Relaxed point defects in HfAu2BeTe4 (P-42m)

Each is one defect in a periodic cell, named by the atoms that it adds and removes. Nearby atoms may have rearranged, and its site needn't be the most stable one. Unless it was free, the lattice is the bulk crystal's, which may come from another functional.

Ta in place of one Hf atom (Au12Be6Hf5TaTe24, charge -1), relaxed in r2SCAN:
48
Lattice="6.2075 6.2075 -6.0617 -6.2075 -6.2075 -6.0617 -12.4149 6.2075 0" pbc="T T T"
Ta -12.401 6.216 -11.744
Te -4.696 1.555 -10.399
Te 1.701 1.705 -10.404
Te -7.738 4.715 -10.409
Te -14.168 4.45 -10.347
Be -0.223 -0.219 -9.261
Be -6.225 0.028 -9.098
Be -6.202 6.215 -9.093
Te -1.521 1.503 -7.861
Te -10.902 4.696 -7.865
Te -4.676 -1.477 -7.802
Te -13.903 1.527 -7.813
Te -7.742 1.545 -7.766
Te -4.668 4.694 -7.771
Te 1.569 4.725 -7.773
Te -7.695 7.764 -7.766
Au 0.03 3.079 -6.161
Au -12.414 -3.075 -6.066
Au -6.045 -3.094 -6.064
Hf -12.415 0.004 -6.065
Hf -6.206 0.007 -6.064
Au -3.074 0.039 -6.079
Hf -0.017 -0.018 -6.146
Au -12.373 3.128 -6.114
Au -6.197 3.12 -6.062
Au -9.325 6.227 -6.126
Hf -6.196 6.223 -6.059
Au -3.079 6.206 -6.054
Hf 0.024 6.218 -6.062
Au -9.288 0.01 -6.029
Au -15.502 0.162 -6.042
Au -6.253 9.357 -5.964
Au 3.142 6.165 -5.944
Te -10.891 1.543 -4.351
Te -4.667 1.536 -4.354
Te 1.487 1.486 -4.381
Te -13.917 4.692 -4.362
Te -7.744 4.705 -4.368
Te -1.485 4.662 -4.376
Te -7.691 -1.524 -4.34
Te -4.657 7.721 -4.338
Be -6.194 0.015 -3.029
Be -12.418 6.196 -3.001
Be -6.18 6.193 -3.036
Te -7.718 1.538 -1.707
Te -4.653 4.688 -1.7
Te -1.415 1.437 -1.512
Te -10.964 4.795 -1.512

Ta in place of one Hf atom (Au12Be6Hf5TaTe24, charge -3), loosely relaxed in r2SCAN:
48
Lattice="6.2075 6.2075 -6.0617 -6.2075 -6.2075 -6.0617 -12.4149 6.2075 0" pbc="T T T"
Te -13.762 4.828 -10.525
Te -4.717 1.513 -10.437
Te -7.841 4.638 -10.373
Te -10.787 7.687 -10.253
Be -6.227 0.038 -9.078
Be -12.309 6.24 -9.086
Be -6.343 6.152 -9.098
Te -7.924 7.584 -7.982
Te -1.47 1.495 -7.763
Te -7.764 1.581 -7.766
Te -10.9 4.647 -7.812
Te 1.551 4.668 -7.76
Te -4.756 4.769 -7.756
Te -4.702 -1.448 -7.743
Te -13.91 1.451 -7.743
Ta -6.23 -5.791 -6.097
Au -12.445 -3.06 -6.07
Au -6.18 -3.083 -6.128
Hf -12.443 -0.164 -6.058
Hf -6.203 0.124 -6.054
Au -6.238 3.17 -6.052
Au -9.315 6.143 -6.11
Hf 0.005 6.14 -6.056
Au 3.157 6.242 -6.085
Au -15.586 0.01 -6.029
Au -9.332 0.038 -6.034
Au -3.099 0.053 -6.027
Au 0.051 3.072 -6.042
Au -12.499 3.152 -6.042
Hf -12.434 6.068 -6.038
Au -3.119 6.166 -6.009
Hf -6.217 6.519 -6.033
Au -6.198 9.201 -6.048
Te -7.662 -1.49 -4.386
Te -11.002 1.475 -4.352
Te -1.626 -1.503 -4.266
Te -4.679 1.588 -4.319
Te -1.495 4.651 -4.319
Te -7.69 4.768 -4.328
Te -10.916 7.649 -4.345
Te -4.465 7.572 -4.082
Be -6.182 0.009 -3.025
Be -0.145 0.052 -3.004
Be -6.104 6.163 -2.997
Te -1.73 1.51 -1.911
Te -7.722 1.486 -1.677
Te -4.591 4.66 -1.733
Te -11.094 4.817 -1.608

Ta in place of one Hf atom (Au12Be6Hf5TaTe24, charge -2, atomic moments summing to 0.6 μB), loosely relaxed in r2SCAN:
48
Lattice="6.2075 6.2075 -6.0617 -6.2075 -6.2075 -6.0617 -12.4149 6.2075 0" pbc="T T T"
Ta 0.07 0.071 -11.536
Te -4.687 1.548 -10.405
Te -7.74 4.717 -10.42
Te -14.201 4.416 -10.311
Be -0.258 -0.256 -9.145
Be -6.224 0.039 -9.103
Be -6.199 6.204 -9.098
Te -1.523 1.511 -7.9
Te -10.901 4.681 -7.906
Te -4.691 -1.467 -7.801
Te -13.894 1.515 -7.81
Te -7.755 1.544 -7.771
Te -4.676 4.687 -7.763
Te 1.575 4.739 -7.774
Te -7.678 7.765 -7.771
Au 0.028 3.06 -6.175
Hf -12.451 6.166 -6.162
Au -9.348 6.218 -6.174
Au -12.417 -3.078 -6.052
Au -6.043 -3.131 -6.09
Hf -12.411 -0.001 -6.068
Hf -6.209 0.018 -6.065
Au -3.06 0.058 -6.1
Au -15.531 0.164 -6.064
Au -12.369 3.148 -6.115
Hf -6.198 6.232 -6.058
Hf 0.036 6.22 -6.063
Au -9.288 0.01 -6.022
Au -6.221 3.112 -6.044
Au -3.086 6.197 -6.045
Au -6.266 9.396 -5.965
Au 3.182 6.151 -5.944
Te -4.4 -4.393 -4.357
Te -10.897 1.529 -4.352
Te -4.67 1.536 -4.355
Te -13.926 4.688 -4.37
Te -7.753 4.719 -4.373
Te -1.473 4.662 -4.381
Te -10.939 7.671 -4.4
Te -7.682 -1.521 -4.35
Te -4.662 7.721 -4.345
Be -6.192 0.017 -3.033
Be -12.427 6.189 -3.002
Be -6.174 6.189 -3.039
Te -7.72 1.53 -1.702
Te -4.656 4.676 -1.7
Te -1.404 1.406 -1.553
Te -10.997 4.811 -1.547

Ta in place of one Hf atom (Au12Be6Hf5TaTe24, atomic moments summing to 0.7 μB), loosely relaxed in r2SCAN:
48
Lattice="6.2075 6.2075 -6.0617 -6.2075 -6.2075 -6.0617 -12.4149 6.2075 0" pbc="T T T"
Ta 0 0 -12.106
Te -1.505 -1.505 -10.417
Te -4.68 1.527 -10.412
Te -7.734 4.681 -10.406
Te -10.905 7.713 -10.422
Be -6.203 -0.008 -9.088
Be -12.411 6.206 -9.099
Be -6.21 6.218 -9.089
Te -4.665 -1.526 -7.764
Te -13.944 1.535 -7.764
Te -7.724 1.521 -7.763
Te -1.514 1.518 -7.786
Te -10.893 4.694 -7.783
Te -4.683 4.695 -7.762
Te 1.536 4.681 -7.761
Te -7.744 7.74 -7.766
Au -6.193 -3.098 -6.063
Au -15.512 0.007 -6.055
Hf -12.42 0.006 -6.055
Hf -6.201 -0.011 -6.053
Au -3.082 0.002 -6.056
Hf -0.001 -0.001 -6.057
Au -12.412 3.122 -6.066
Au -6.204 3.108 -6.061
Au 0.003 3.089 -6.07
Au -9.328 6.213 -6.056
Hf -6.216 6.219 -6.054
Hf 0.005 6.201 -6.055
Au 3.104 6.208 -6.053
Au -6.214 9.31 -6.067
Au -9.309 0 -6.048
Au -3.098 6.213 -6.047
Te -4.675 1.523 -4.352
Te -7.729 -1.534 -4.341
Te -10.89 1.533 -4.348
Te 1.514 1.519 -4.331
Te -13.926 4.691 -4.325
Te -7.74 4.687 -4.346
Te -1.521 4.672 -4.342
Te -4.683 7.742 -4.348
Be -6.197 -0.002 -3.026
Be 0.002 0.002 -3.023
Be -6.214 6.212 -3.027
Te -7.728 1.524 -1.707
Te -1.497 1.501 -1.683
Te -10.909 4.713 -1.685
Te -4.679 4.692 -1.707
Au -6.203 3.107 -0.01

Ta in place of one Hf atom (Au24Be12Hf11TaTe48, charge +1), relaxed in r2SCAN:
96
Lattice="6.2075 -6.2075 -12.1234 -12.4149 6.2075 -6.0617 12.4149 6.2075 -6.0617" pbc="T T T"
Te 4.724 4.73 -22.603
Be 6.208 6.205 -21.194
Te 1.525 4.684 -19.906
Te 7.722 4.685 -19.912
Te 4.692 7.722 -19.91
Au 0.014 3.107 -18.171
Au 6.199 3.1 -18.175
Au 12.414 3.108 -18.189
Hf 0.005 6.206 -18.183
Au 3.104 6.198 -18.185
Hf 6.206 6.201 -18.184
Te -1.521 -1.528 -16.464
Te 4.682 -1.518 -16.462
Te 10.891 -1.519 -16.466
Te -4.721 1.477 -16.54
Te 1.522 1.513 -16.465
Te 7.725 1.515 -16.465
Te 13.932 1.523 -16.461
Te -1.515 4.691 -16.462
Te 4.686 4.691 -16.463
Te 10.889 4.685 -16.468
Te 1.528 7.726 -16.462
Be -0.006 0.006 -15.153
Be 6.2 0.002 -15.156
Be 0.008 6.208 -15.152
Be 6.209 6.208 -15.152
Be 12.412 -0.007 -15.15
Te 1.515 -1.519 -13.849
Te 7.734 -1.517 -13.844
Te -1.525 1.52 -13.843
Te 4.688 1.521 -13.839
Te 10.898 1.517 -13.836
Te -4.685 4.686 -13.841
Te 1.522 4.686 -13.841
Te 7.729 4.69 -13.837
Te -1.526 7.724 -13.84
Te 4.692 7.727 -13.842
Te 1.486 10.93 -13.766
Au 6.213 -3.073 -12.116
Au -3.104 0.002 -12.127
Hf -0.007 -0.005 -12.126
Au 3.097 0.003 -12.136
Hf 6.204 0 -12.124
Au 9.317 -0.003 -12.118
Au -6.196 3.105 -12.115
Au 0.006 3.1 -12.12
Au 6.209 3.108 -12.116
Au 12.431 3.102 -12.119
Hf -6.214 6.199 -12.122
Au -3.107 6.202 -12.117
Hf -0.001 6.2 -12.122
Au 3.108 6.203 -12.135
Hf 6.209 6.209 -12.118
Au 9.309 6.217 -12.127
Au 0.002 9.281 -12.115
Ta -0.001 12.411 -12.122
Te 4.677 -1.516 -10.402
Te -4.686 1.513 -10.409
Te 1.518 1.512 -10.406
Te 7.727 1.513 -10.406
Te -7.736 4.683 -10.401
Te -1.521 4.685 -10.406
Te 4.688 4.697 -10.4
Te 10.898 4.694 -10.395
Te -4.692 7.717 -10.401
Te 1.527 7.72 -10.401
Te 7.733 7.732 -10.399
Be -0.007 0 -9.095
Be 6.21 -0.001 -9.089
Be -6.211 6.197 -9.091
Be -0.01 6.206 -9.089
Be 6.205 6.219 -9.092
Te 1.517 -1.517 -7.781
Te -1.521 1.521 -7.777
Te 4.689 1.518 -7.777
Te -4.686 4.686 -7.78
Te 1.516 4.688 -7.782
Te 7.724 4.684 -7.783
Te -7.722 7.734 -7.778
Te -1.525 7.726 -7.779
Te 4.684 7.726 -7.773
Hf -0.003 0 -6.063
Au 3.103 -0.01 -6.065
Au -6.198 3.101 -6.064
Au -0.007 3.108 -6.057
Au -9.28 6.204 -6.064
Hf -6.206 6.203 -6.06
Au -3.107 6.204 -6.064
Hf -0.005 6.204 -6.061
Au 3.097 6.204 -6.064
Hf 6.201 6.205 -6.059
Au 9.278 6.209 -6.063
Au 6.21 3.099 -6.049
Te 1.517 1.515 -4.333
Be 0.001 -0.001 -3.049
Te -1.481 1.481 -1.639

Ta in place of one Hf atom (Au12Be6Hf5TaTe24, charge +1), relaxed in HSE06:
48
Lattice="6.2075 6.2075 -6.0617 -6.2075 -6.2075 -6.0617 -12.4149 6.2075 0" pbc="T T T"
Te -1.479 -1.479 -10.479
Te -10.938 7.678 -10.483
Te -4.696 1.515 -10.416
Te -7.718 4.686 -10.412
Be -6.209 -0.014 -9.094
Be -12.417 6.203 -9.073
Be -6.207 6.216 -9.094
Te -4.675 -1.52 -7.772
Te -13.94 1.522 -7.771
Te -7.714 1.507 -7.776
Te -1.516 1.51 -7.78
Te -10.898 4.696 -7.778
Te -4.698 4.7 -7.774
Te 1.526 4.685 -7.771
Te -7.738 7.726 -7.772
Au -6.202 -3.083 -6.07
Au -15.496 -0.003 -6.055
Hf -12.414 0.002 -6.061
Au -9.307 0.001 -6.071
Hf -6.202 -0.001 -6.061
Hf -0.005 -0.005 -6.06
Au -12.408 3.099 -6.067
Au -6.207 3.104 -6.079
Au -0.003 3.105 -6.069
Hf -6.221 6.2 -6.061
Au -3.105 6.208 -6.069
Hf -0.007 6.196 -6.061
Au 3.085 6.21 -6.056
Ta 6.203 6.203 -6.058
Au -6.209 9.29 -6.072
Au -3.103 0.005 -6.05
Au -9.312 6.205 -6.05
Te -7.722 -1.517 -4.351
Te -10.891 1.514 -4.353
Te -4.689 1.52 -4.352
Te -4.695 7.721 -4.354
Te 1.507 1.509 -4.341
Te -13.925 4.693 -4.339
Te -7.729 4.685 -4.347
Te -1.524 4.688 -4.35
Be -6.196 -0.002 -3.034
Be -0.003 -0.004 -3.043
Be -6.221 6.206 -3.034
Te -7.718 1.504 -1.716
Te -4.693 4.704 -1.717
Te -1.477 1.475 -1.637
Te -10.936 4.734 -1.637
Au -6.203 3.103 -0.031

Ta in place of one Hf atom (Au12Be6Hf5TaTe24, atomic moments summing to 0.7 μB), relaxed in HSE06:
48
Lattice="6.2075 6.2075 -6.0617 -6.2075 -6.2075 -6.0617 -12.4149 6.2075 0" pbc="T T T"
Ta -0.001 -0.001 -12.11
Te -1.483 -1.481 -10.419
Te -4.686 1.515 -10.407
Te -7.723 4.695 -10.403
Te -10.927 7.691 -10.424
Be -6.202 -0.007 -9.087
Be 0.002 0 -9.09
Be -6.21 6.216 -9.086
Te -4.678 -1.516 -7.765
Te -13.938 1.518 -7.763
Te -7.715 1.508 -7.764
Te -1.511 1.509 -7.778
Te -10.899 4.703 -7.777
Te -4.692 4.706 -7.762
Te 1.529 4.696 -7.761
Te -7.731 7.728 -7.764
Au -6.193 -3.099 -6.069
Au -15.516 0.004 -6.052
Hf -12.422 0.002 -6.054
Hf -6.202 -0.009 -6.054
Au -3.088 0.003 -6.053
Hf -0.002 -0.001 -6.057
Au -12.413 3.116 -6.071
Au -6.203 3.107 -6.067
Au 0.003 3.095 -6.074
Au -9.322 6.21 -6.053
Hf -6.215 6.214 -6.054
Hf 0.004 6.203 -6.054
Au 3.109 6.211 -6.051
Au -6.213 9.312 -6.071
Au -9.308 0.001 -6.047
Au -3.1 6.215 -6.045
Te -7.715 -1.52 -4.342
Te -10.902 1.517 -4.349
Te -4.689 1.512 -4.349
Te 1.511 1.512 -4.339
Te -13.922 4.698 -4.335
Te -7.722 4.698 -4.345
Te -1.51 4.692 -4.345
Te -4.696 7.732 -4.346
Be -6.198 -0.003 -3.024
Be 0.002 0.002 -3.035
Be -6.214 6.213 -3.025
Te -7.717 1.509 -1.704
Te -1.476 1.478 -1.684
Te -10.932 4.736 -1.684
Te -4.691 4.705 -1.704
Au -6.203 3.106 -0.011

Ta in place of one Hf atom (Au12Be6Hf5TaTe24, charge -1), loosely relaxed in HSE06:
48
Lattice="6.2075 6.2075 -6.0617 -6.2075 -6.2075 -6.0617 -12.4149 6.2075 0" pbc="T T T"
Ta 0.007 0.008 -11.751
Te -4.7 1.539 -10.4
Te 1.682 1.687 -10.388
Te -7.722 4.731 -10.418
Te -1.737 -1.737 -10.327
Be -0.21 -0.209 -9.26
Be -6.22 0.026 -9.099
Be -6.199 6.214 -9.093
Te -1.528 1.485 -7.858
Te -10.915 4.691 -7.861
Te -4.686 -1.467 -7.799
Te -13.893 1.509 -7.8
Te -7.729 1.522 -7.758
Te -4.68 4.707 -7.767
Te 1.556 4.749 -7.769
Te -7.681 7.747 -7.762
Au 0.025 3.082 -6.167
Au -12.416 -3.079 -6.066
Au -6.041 -3.1 -6.068
Hf -12.417 0.012 -6.066
Hf -6.198 0.006 -6.066
Au -3.077 0.036 -6.08
Au -12.375 3.126 -6.116
Au -6.199 3.119 -6.066
Hf -12.424 6.196 -6.148
Au -9.324 6.22 -6.129
Hf -6.196 6.227 -6.061
Au -3.082 6.204 -6.05
Hf 0.029 6.22 -6.063
Au -9.292 0.008 -6.026
Au -15.51 0.165 -6.036
Au -6.254 9.359 -5.968
Au 3.148 6.166 -5.942
Te -10.904 1.525 -4.358
Te -4.676 1.523 -4.362
Te -13.911 4.708 -4.371
Te -7.728 4.717 -4.367
Te -1.48 4.682 -4.374
Te -10.929 7.686 -4.385
Te -7.68 -1.509 -4.349
Te -4.668 7.707 -4.343
Be -6.194 0.019 -3.033
Be -12.418 6.199 -3.012
Be -6.181 6.196 -3.036
Te -7.713 1.518 -1.7
Te -4.673 4.701 -1.693
Te -1.399 1.425 -1.515
Te -10.975 4.818 -1.513

Ta in place of one Hf atom (Au12Be6Hf5TaTe24, charge -2, atomic moments summing to 0.6 μB), loosely relaxed in HSE06:
48
Lattice="6.2075 6.2075 -6.0617 -6.2075 -6.2075 -6.0617 -12.4149 6.2075 0" pbc="T T T"
Ta 0.079 0.078 -11.538
Te -4.695 1.536 -10.405
Te -7.732 4.735 -10.428
Te -14.181 4.438 -10.311
Be -0.263 -0.263 -9.131
Be -6.22 0.039 -9.104
Be -6.202 6.202 -9.098
Te -1.512 1.491 -7.886
Te -10.92 4.696 -7.889
Te -4.693 -1.443 -7.8
Te -13.875 1.507 -7.803
Te -7.74 1.526 -7.765
Te -4.69 4.699 -7.759
Te 1.56 4.755 -7.775
Te -7.673 7.75 -7.77
Au 0.031 3.066 -6.181
Hf -12.456 6.161 -6.151
Au -9.343 6.219 -6.167
Au -12.417 -3.084 -6.052
Au -6.038 -3.145 -6.118
Hf -12.419 -0.004 -6.071
Hf -6.207 0.007 -6.07
Au -3.065 0.063 -6.088
Au -15.544 0.165 -6.082
Au -12.368 3.14 -6.107
Hf -6.199 6.234 -6.061
Hf 0.038 6.217 -6.065
Au -9.292 0.005 -6.02
Au -6.221 3.115 -6.049
Au -3.085 6.196 -6.042
Au -6.267 9.405 -5.97
Au 3.194 6.15 -5.945
Te -4.402 -4.395 -4.361
Te -7.668 -1.514 -4.358
Te -1.512 -1.51 -4.377
Te -10.906 1.51 -4.352
Te -4.686 1.529 -4.358
Te -7.736 4.731 -4.37
Te -1.468 4.682 -4.379
Te -10.943 7.667 -4.419
Te -4.669 7.708 -4.345
Be -6.198 0.019 -3.036
Be -12.426 6.191 -3.007
Be -6.172 6.192 -3.039
Te -7.713 1.516 -1.698
Te -4.67 4.688 -1.699
Te -1.387 1.372 -1.542
Te -11.024 4.834 -1.536

Ta in place of one Hf atom (Au12Be6Hf5TaTe24, charge -3), relaxed in HSE06:
48
Lattice="6.2075 6.2075 -6.0617 -6.2075 -6.2075 -6.0617 -12.4149 6.2075 0" pbc="T T T"
Te -13.756 4.854 -10.524
Te -4.715 1.502 -10.434
Te -7.82 4.645 -10.388
Te -10.8 7.664 -10.237
Be -6.223 0.04 -9.079
Be -6.341 6.149 -9.097
Be -12.315 6.233 -9.077
Te -7.927 7.558 -7.992
Te -13.908 1.428 -7.755
Te -1.472 1.489 -7.758
Te -7.752 1.567 -7.758
Te -10.919 4.644 -7.786
Te 1.538 4.684 -7.762
Te -4.711 -1.439 -7.747
Te -4.765 4.795 -7.745
Ta -6.232 -5.791 -6.091
Au -6.179 -3.068 -6.123
Hf -12.445 -0.145 -6.054
Hf -6.207 0.105 -6.053
Au -12.497 3.118 -6.059
Au -6.233 3.187 -6.058
Au -9.311 6.143 -6.11
Hf 0.007 6.154 -6.056
Au 3.156 6.244 -6.093
Au -6.206 9.252 -6.053
Au -15.592 0.016 -6.02
Au -9.331 0.037 -6.026
Au -3.103 0.047 -6.027
Au 0.05 3.066 -6.048
Hf -12.436 6.091 -6.042
Au -3.121 6.17 -5.998
Hf -6.215 6.546 -6.033
Te -7.663 -1.485 -4.381
Te -1.601 -1.52 -4.302
Te -11.001 1.463 -4.347
Te -4.691 1.57 -4.324
Te -1.477 4.665 -4.324
Te -7.667 4.791 -4.338
Te -10.919 7.641 -4.35
Te -4.468 7.56 -4.071
Be -6.19 0.009 -3.025
Be -0.144 0.039 -3.021
Be -6.094 6.157 -2.997
Te -1.705 1.481 -1.917
Te -7.719 1.473 -1.678
Te -4.616 4.657 -1.705
Te -11.107 4.843 -1.608
Au -6.24 3.128 -0.007
